Relaxed structures: Al3Sc(111) on HfC(110) (rock salt structure)

The metal film is strained to fit the substrate, and the learned potential PET-MAD placed it. DFT then relaxed the substrate's upper half and the film's two nearest planes, with the rest of the film rigid.

The substrate's slab alone (35 C and 35 Hf atoms), relaxed in r2SCAN+rVV10:
70
Lattice="3.2741 4.6302 0 -16.3703 9.2605 0 0 0 27.0915" pbc="T T F"
C -3.274 2.315 5.5
C 0 2.315 5.5
C -9.822 6.945 5.5
C -6.548 6.945 5.5
C -3.274 6.945 5.5
C -13.096 11.575 5.5
C -9.822 11.575 5.5
Hf 0 0.001 5.58
Hf -6.548 4.631 5.58
Hf -3.274 4.631 5.58
Hf 0 4.631 5.58
Hf -13.097 9.261 5.58
Hf -9.822 9.261 5.58
Hf -6.548 9.261 5.58
C -8.186 4.631 7.022
C -4.912 4.631 7.022
C -1.637 4.631 7.022
C 1.637 4.631 7.022
C -14.734 9.261 7.022
C -11.46 9.261 7.022
C -8.186 9.261 7.022
Hf -1.637 2.316 7.056
Hf 1.637 2.316 7.056
Hf -11.459 6.946 7.056
Hf -8.185 6.946 7.056
Hf -4.911 6.946 7.056
Hf -1.637 6.946 7.056
Hf -11.459 11.576 7.056
Hf 0 0 8.716
C -3.274 2.315 8.716
C 0 2.315 8.716
Hf -6.548 4.63 8.716
Hf -3.274 4.63 8.716
Hf 0 4.63 8.716
C -9.822 6.945 8.716
C -6.548 6.945 8.716
C -3.274 6.945 8.716
Hf -13.096 9.261 8.716
Hf -9.822 9.261 8.716
Hf -6.548 9.261 8.716
C -13.096 11.576 8.716
C -9.822 11.576 8.716
Hf -1.637 2.316 10.376
Hf 1.637 2.316 10.376
C -8.185 4.631 10.41
C -4.911 4.631 10.41
C -1.637 4.631 10.41
C 1.637 4.631 10.41
Hf -11.46 6.946 10.376
Hf -8.186 6.946 10.376
Hf -4.911 6.946 10.376
Hf -1.637 6.946 10.376
C -14.733 9.262 10.41
C -11.459 9.262 10.41
C -8.185 9.262 10.41
Hf -11.46 11.576 10.376
Hf 0 0.001 11.852
C -3.274 2.315 11.931
C 0 2.315 11.931
Hf -6.548 4.631 11.852
Hf -3.274 4.631 11.852
Hf 0 4.631 11.852
C -9.822 6.945 11.931
C -6.548 6.945 11.931
C -3.274 6.945 11.931
Hf -13.096 9.262 11.852
Hf -9.822 9.262 11.852
Hf -6.548 9.262 11.852
C -13.096 11.575 11.931
C -9.822 11.575 11.931

The strained film alone (48 Al and 16 Sc atoms), relaxed in r2SCAN+rVV10:
64
Lattice="3.2741 4.6302 0 -16.3703 9.2605 0 0 0 27.0915" pbc="T T F"
Al 0.05 1.92 13.955
Al -6.891 4.24 13.975
Al -1.161 4.24 13.975
Al -8.135 6.55 13.955
Al -2.406 6.55 13.955
Al -15.076 8.87 13.975
Al -9.347 8.87 13.975
Al -10.591 11.18 13.955
Al -4.106 4.214 14.09
Al 1.624 4.214 14.09
Al -12.291 8.844 14.09
Al -6.562 8.844 14.09
Sc -2.815 1.931 14.155
Sc -11 6.561 14.155
Sc -5.27 6.561 14.155
Sc -13.456 11.191 14.155
Sc -0.135 0.347 16.541
Al -4.243 2.667 16.478
Al -1.314 2.688 16.472
Al 1.487 2.667 16.478
Sc -8.321 4.978 16.541
Al -5.458 4.973 16.482
Sc -2.591 4.978 16.541
Al 0.271 4.973 16.482
Al -12.428 7.298 16.478
Al -9.499 7.318 16.472
Al -6.698 7.298 16.478
Al -3.77 7.318 16.472
Al -13.643 9.604 16.482
Sc -10.776 9.608 16.541
Al -7.914 9.604 16.482
Al -11.955 11.948 16.472
Al -1.501 1.115 18.901
Sc -5.593 3.43 18.901
Al -2.728 3.43 18.901
Sc 0.136 3.43 18.901
Al -9.686 5.745 18.901
Al -6.821 5.745 18.901
Al -3.956 5.745 18.901
Al -1.091 5.745 18.901
Sc -13.778 8.06 18.901
Al -10.914 8.06 18.901
Sc -8.049 8.06 18.901
Al -5.184 8.06 18.901
Al -15.006 10.375 18.901
Al -12.141 10.375 18.901
Al -9.277 10.375 18.901
Al -13.369 12.69 18.901
Sc -2.865 1.886 21.256
Al 0 1.886 21.256
Al -6.957 4.201 21.256
Al -4.093 4.201 21.256
Al -1.228 4.201 21.256
Al 1.637 4.201 21.256
Sc -11.05 6.516 21.256
Al -8.185 6.516 21.256
Sc -5.32 6.516 21.256
Al -2.456 6.516 21.256
Al -15.143 8.832 21.256
Al -12.278 8.832 21.256
Al -9.413 8.832 21.256
Al -6.548 8.832 21.256
Sc -13.506 11.147 21.256
Al -10.641 11.147 21.256
